Relaxed structures: Immm Na2PtO2(011) on P42/nmc HfO2(101)

4 cells of Na2PtO2(011) on 3 of HfO2(101), with [100] along [10-1]; the film is strained by +2.9% and −0.1% in the plane and −1.0% along its normal. The learned potential PET-MAD placed the film on the substrate, for up to three pairs of terminations. DFT then relaxed up to 6 Å on each side of the interface, with the rest of the substrate held and the rest of the film rigid, and the same atoms of each slab alone.

The interface (42 Hf, 40 Na, 124 O and 20 Pt atoms), relaxed in r2SCAN+rVV10:
226
Lattice="0 6.265 0 -10.6927 0 0 0 0 53.76" pbc="T T F"
O -8.926 5.683 6.794
O -5.362 5.683 6.794
O -1.798 5.683 6.794
O -7.128 2.238 6.997
O -3.564 2.238 6.997
O 0 2.238 6.997
Hf -8.917 1.302 7.628
Hf -5.352 1.302 7.628
Hf -1.788 1.302 7.628
Hf -10.681 4.524 7.725
Hf -7.116 4.524 7.725
Hf -3.552 4.524 7.725
O -8.907 3.644 8.309
O -5.343 3.644 8.309
O -1.778 3.644 8.309
O -7.134 0.114 8.554
O -3.57 0.114 8.554
O -0.006 0.114 8.554
O -8.915 1.509 9.696
O -5.35 1.509 9.696
O -1.786 1.509 9.696
O -10.691 4.261 9.958
O -7.126 4.261 9.958
O -3.562 4.261 9.958
Hf -10.692 0.277 10.598
Hf -7.127 0.277 10.598
Hf -3.563 0.277 10.598
Hf -8.911 3.38 10.554
Hf -5.347 3.38 10.554
Hf -1.783 3.38 10.554
O -8.91 5.679 11.181
O -5.346 5.679 11.181
O -1.782 5.679 11.181
O -7.128 2.149 11.448
O -3.564 2.149 11.448
O 0 2.149 11.448
O -8.911 3.565 12.638
O -5.346 3.565 12.638
O -1.782 3.565 12.638
O -7.128 0.022 12.923
O -3.564 0.022 12.923
O 0 0.022 12.923
Hf -7.128 2.3 13.513
Hf -3.564 2.3 13.513
Hf 0 2.3 13.513
Hf -8.911 5.433 13.513
Hf -5.346 5.433 13.513
Hf -1.782 5.433 13.513
O -8.911 1.446 14.104
O -5.346 1.446 14.104
O -1.782 1.446 14.104
O -7.128 4.168 14.388
O -3.564 4.168 14.388
O 0 4.168 14.388
O -8.911 5.593 15.57
O -5.346 5.593 15.57
O -1.782 5.593 15.57
O -7.128 2.05 15.854
O -3.564 2.05 15.854
O 0 2.05 15.854
Hf -8.911 1.196 16.445
Hf -5.346 1.196 16.445
Hf -1.782 1.196 16.445
Hf -7.128 4.328 16.445
Hf -3.564 4.328 16.445
Hf 0 4.328 16.445
O -8.911 3.474 17.035
O -5.346 3.474 17.035
O -1.782 3.474 17.035
O -7.128 6.196 17.319
O -3.564 6.196 17.319
O 0 6.196 17.319
O -8.911 1.356 18.501
O -5.346 1.356 18.501
O -1.782 1.356 18.501
O -7.128 4.077 18.785
O -3.564 4.077 18.785
O 0 4.077 18.785
Hf -7.128 0.091 19.376
Hf -3.564 0.091 19.376
Hf 0 0.091 19.376
Hf -8.911 3.223 19.376
Hf -5.346 3.223 19.376
Hf -1.782 3.223 19.376
O -8.911 5.502 19.966
O -5.346 5.502 19.966
O -1.782 5.502 19.966
O -7.128 1.959 20.251
O -3.564 1.959 20.251
O 0 1.959 20.251
O -8.931 3.386 21.445
O -5.414 3.43 21.423
O -1.786 3.354 21.455
O -3.509 6.047 21.696
O -10.676 6.142 21.75
O -7.177 6.102 21.719
Hf -1.751 5.227 22.236
Hf -10.684 2.127 22.328
Hf -3.588 2.117 22.334
Hf -7.029 2.158 22.303
Hf -8.899 5.229 22.31
Hf -5.338 5.321 22.371
O -5.313 1.179 22.581
O -8.871 1.342 22.968
O -1.784 1.274 22.981
O -3.749 3.957 23.211
O -0.013 3.973 23.218
O -7.121 4.061 23.218
O -1.929 5.301 24.242
O -8.996 5.435 24.374
O -6.918 1.836 24.534
O -5.354 5.577 24.499
O -10.677 1.849 24.714
O -3.675 1.824 24.679
Hf -1.81 0.865 25.109
Hf -8.741 1.12 25.05
Hf -3.603 4.197 25.233
Hf -7.064 4.345 25.214
Hf -0.013 4.121 25.274
Hf -5.314 1.116 25.785
O -8.778 3.252 25.904
O -5.387 3.353 25.895
O -1.851 3.264 25.986
O -0.381 5.884 26.137
O -7.326 6.186 26.135
O -3.376 6.054 26.25
O -5.605 1.435 27.821
Na -1.829 4.964 27.887
Na -7.772 3.099 28.077
Na -2.036 1.777 28.166
Na -7.658 6.187 28.26
O -6.104 4.59 28.535
Pt -4.869 3.043 29.035
O -0.66 3.313 29.054
Pt -4.887 6.151 29.069
O -0.694 0.168 29.18
Pt -10.135 1.729 29.531
Pt -10.133 4.864 29.555
O -3.701 1.481 29.707
O -8.871 3.284 29.981
O -8.896 0.17 30.052
O -4.037 4.591 30.055
Na -2.229 3.158 30.696
Na -7.337 4.797 30.729
Na -2.281 6.224 30.712
Na -7.423 1.705 30.823
Na -4.453 1.653 32.033
Na -9.817 0.114 32.125
Na -9.802 3.263 32.105
Na -4.472 4.787 32.217
O -2.909 0.103 32.895
O -8.248 1.671 32.936
O -2.903 3.227 32.888
O -8.235 4.801 32.908
Pt -7.037 0.102 33.447
Pt -1.691 1.669 33.447
Pt -7.037 3.235 33.447
Pt -1.691 4.801 33.447
O -0.486 0.092 33.999
O -5.832 1.659 33.999
O -0.486 3.225 33.999
O -5.832 4.791 33.999
Na -4.245 0.098 34.758
Na -9.591 1.664 34.758
Na -4.245 3.231 34.758
Na -9.591 4.797 34.758
Na -1.174 0.103 36.181
Na -6.52 1.669 36.181
Na -1.174 3.235 36.181
Na -6.52 4.801 36.181
O -4.934 0.11 36.938
O -10.281 1.676 36.938
O -4.934 3.243 36.938
O -10.281 4.809 36.938
Pt -9.076 0.102 37.491
Pt -3.729 1.669 37.491
Pt -9.076 3.235 37.491
Pt -3.729 4.801 37.491
O -2.525 0.092 38.043
O -7.871 1.659 38.043
O -2.525 3.225 38.043
O -7.871 4.791 38.043
Na -6.283 0.098 38.802
Na -0.937 1.664 38.802
Na -6.283 3.231 38.802
Na -0.937 4.797 38.802
Na -3.213 0.103 40.225
Na -8.559 1.669 40.225
Na -3.213 3.235 40.225
Na -8.559 4.801 40.225
O -6.973 0.11 40.982
O -1.627 1.676 40.982
O -6.973 3.243 40.982
O -1.627 4.809 40.982
Pt -0.422 0.102 41.535
Pt -5.768 1.669 41.535
Pt -0.422 3.235 41.535
Pt -5.768 4.801 41.535
O -4.564 0.092 42.087
O -9.91 1.659 42.087
O -4.564 3.225 42.087
O -9.91 4.791 42.087
Na -8.327 0.093 42.854
Na -2.98 1.659 42.854
Na -8.327 3.225 42.854
Na -2.98 4.792 42.854
Na -5.273 0.094 44.234
Na -10.619 1.66 44.234
Na -5.273 3.226 44.234
Na -10.619 4.793 44.234
O -9.04 0.096 45.043
O -3.694 1.662 45.043
O -9.04 3.228 45.043
O -3.694 4.795 45.043
Pt -2.48 0.096 45.581
Pt -7.826 1.662 45.581
Pt -2.48 3.229 45.581
Pt -7.826 4.795 45.581
O -6.618 0.096 46.128
O -1.272 1.662 46.128
O -6.618 3.228 46.128
O -1.272 4.795 46.128
Na -10.474 0.096 46.784
Na -5.128 1.662 46.784
Na -10.474 3.228 46.784
Na -5.128 4.794 46.784

The strained slab of Immm Na2PtO2(011) alone (40 Na, 40 O and 20 Pt atoms), relaxed in r2SCAN+rVV10:
100
Lattice="0 6.265 0 -10.6927 0 0 0 0 32" pbc="T T F"
Na -7.77 0.408 6.72
Na -2.422 1.974 6.72
Na -7.769 3.541 6.719
Na -2.423 5.106 6.72
O -0.945 0.407 7.37
O -6.291 1.974 7.368
O -0.945 3.54 7.369
O -6.291 5.107 7.369
Pt -5.074 0.408 7.899
Pt -10.42 1.974 7.899
Pt -5.074 3.54 7.899
Pt -10.42 5.106 7.899
O -9.205 0.408 8.446
O -3.859 1.974 8.446
O -9.204 3.54 8.445
O -3.859 5.107 8.446
Na -2.3 0.409 9.265
Na -7.644 1.973 9.265
Na -2.298 3.541 9.265
Na -7.645 5.106 9.264
Na -9.951 0.408 10.625
Na -4.605 1.976 10.624
Na -9.951 3.54 10.624
Na -4.604 5.106 10.625
O -3.036 0.41 11.418
O -8.382 1.976 11.418
O -3.036 3.542 11.418
O -8.382 5.109 11.418
Pt -7.167 0.412 11.95
Pt -1.821 1.978 11.95
Pt -7.167 3.544 11.95
Pt -1.821 5.11 11.95
O -0.616 0.402 12.502
O -5.963 1.968 12.502
O -0.616 3.534 12.502
O -5.963 5.101 12.502
Na -4.375 0.407 13.262
Na -9.721 1.974 13.262
Na -4.375 3.54 13.262
Na -9.721 5.106 13.262
Na -1.304 0.412 14.685
Na -6.65 1.978 14.685
Na -1.304 3.545 14.685
Na -6.65 5.111 14.685
O -5.064 0.419 15.442
O -10.411 1.986 15.442
O -5.064 3.552 15.442
O -10.411 5.118 15.442
Pt -9.206 0.412 15.994
Pt -3.86 1.978 15.994
Pt -9.206 3.544 15.994
Pt -3.86 5.11 15.994
O -2.655 0.402 16.546
O -8.001 1.968 16.546
O -2.655 3.534 16.546
O -8.001 5.101 16.546
Na -6.414 0.407 17.306
Na -1.067 1.974 17.306
Na -6.414 3.54 17.306
Na -1.067 5.106 17.306
Na -3.343 0.412 18.729
Na -8.689 1.978 18.729
Na -3.343 3.545 18.729
Na -8.689 5.111 18.729
O -7.103 0.419 19.486
O -1.757 1.986 19.486
O -7.103 3.552 19.486
O -1.757 5.118 19.486
Pt -0.552 0.412 20.038
Pt -5.898 1.978 20.038
Pt -0.552 3.544 20.038
Pt -5.898 5.11 20.038
O -4.694 0.402 20.59
O -10.04 1.968 20.59
O -4.694 3.534 20.59
O -10.04 5.101 20.59
Na -8.457 0.402 21.358
Na -3.111 1.968 21.358
Na -8.457 3.535 21.358
Na -3.111 5.101 21.358
Na -5.403 0.403 22.738
Na -0.057 1.97 22.738
Na -5.403 3.536 22.738
Na -0.057 5.102 22.738
O -9.171 0.405 23.546
O -3.824 1.972 23.546
O -9.171 3.538 23.546
O -3.824 5.104 23.546
Pt -2.61 0.405 24.084
Pt -7.956 1.972 24.084
Pt -2.61 3.538 24.084
Pt -7.956 5.104 24.084
O -6.748 0.405 24.631
O -1.402 1.972 24.631
O -6.748 3.538 24.631
O -1.402 5.104 24.631
Na -10.604 0.405 25.287
Na -5.258 1.971 25.287
Na -10.604 3.537 25.287
Na -5.258 5.104 25.287
